Relaxed crystal structures

Sr6Sn2O (P21/c), relaxed in r2SCAN:
{"group": "P2_1/c", "cell": {"a": 7.499, "b": 7.458, "c": 12.957, "beta": 125.35}, "sites": [["Sr", "4e", 0.1981, 0.2373, 0.4751], ["Sr", "4e", 0.2366, 0.7237, 0.4744], ["Sr", "4e", 0.2917, 0.0029, 0.2427], ["Sn", "4e", 0.2474, 0.0131, 0.7499], ["O", "2a", 0, 0, 0]]}

Rb2Sn2O3 (I213), relaxed in r2SCAN:
{"group": "I2_13", "cell": {"a": 8.671}, "sites": [["Rb", "8a", 0.248, 0.248, 0.248], ["Sn", "8a", 0.0137, 0.0137, 0.0137], ["O", "12b", 0.9969, 0, 0.25]]}

Cs2Sn2O3 (R-3m), relaxed in r2SCAN:
{"group": "R-3m", "cell": {"a": 6.251, "c": 16.326}, "sites": [["Cs", "3a", 0, 0, 0], ["Cs", "3b", 0, 0, 0.5], ["Sn", "6c", 0, 0, 0.2714], ["O", "9e", 0.5, 0, 0]]}

K2Sn2O3 (P42/nnm), relaxed in r2SCAN:
{"group": "P4_2/nnm", "origin": 1, "cell": {"a": 8.368, "c": 8.509}, "sites": [["K", "4g", 0, 0, 0.2277], ["K", "4d", 0, 0.5, 0.25], ["Sn", "8m", 0.2445, 0.2445, 0.0106], ["O", "8i", 0.2611, 0, 0], ["O", "4e", 0.25, 0.25, 0.25]]}

K2Sn2O3 (Pnma), relaxed in r2SCAN:
{"group": "Pnma", "cell": {"a": 13.009, "b": 5.937, "c": 8.699}, "sites": [["K", "4c", 0.1035, 0.25, 0.1499], ["K", "4c", 0.3402, 0.25, 0.9244], ["Sn", "4c", 0.1198, 0.25, 0.6626], ["Sn", "4c", 0.3124, 0.25, 0.3734], ["O", "4c", 0.1596, 0.25, 0.4367], ["O", "8d", 0.2209, 0.503, 0.7156]]}

K2Sn2O3 (C2/m), relaxed in r2SCAN:
{"group": "C2/m", "cell": {"a": 11.691, "b": 8.402, "c": 8.328, "beta": 134.06}, "sites": [["K", "4i", 0.0112, 0, 0.2432], ["K", "4i", 0.5103, 0, 0.26], ["Sn", "8j", 0.2436, 0.2436, 0.2473], ["O", "4g", 0, 0.2609, 0], ["O", "4i", 0.2587, 0, 0.2416], ["O", "4f", 0.25, 0.25, 0.5]]}
